Relaxed crystal structures

Sc2SnSb (Cmcm), relaxed in r2SCAN+rVV10:
{"group": "Cmcm", "cell": {"a": 4.225, "b": 22.475, "c": 4.109}, "sites": [["Sc", "4c", 0, 0.0606, 0.25], ["Sc", "4c", 0, 0.3157, 0.25], ["Sn", "4c", 0, 0.451, 0.25], ["Sb", "4c", 0, 0.1868, 0.25]]}

Sc10Ge3Sb3 (Amm2), relaxed in r2SCAN+rVV10:
{"group": "Amm2", "cell": {"a": 5.898, "b": 14.171, "c": 8.152}, "sites": [["Sc", "2a", 0, 0, 0.2425], ["Sc", "4d", 0, 0.1262, 0.89], ["Sc", "2b", 0.5, 0, 0.7553], ["Sc", "4e", 0.5, 0.3827, 0.6323], ["Sc", "8f", 0.2469, 0.3339, -0.0015], ["Sb", "2a", 0, 0, 0.6174], ["Ge", "4d", 0, 0.3048, 0.6984], ["Ge", "2b", 0.5, 0, 0.3963], ["Sb", "4e", 0.5, 0.1951, 0.8078]]}
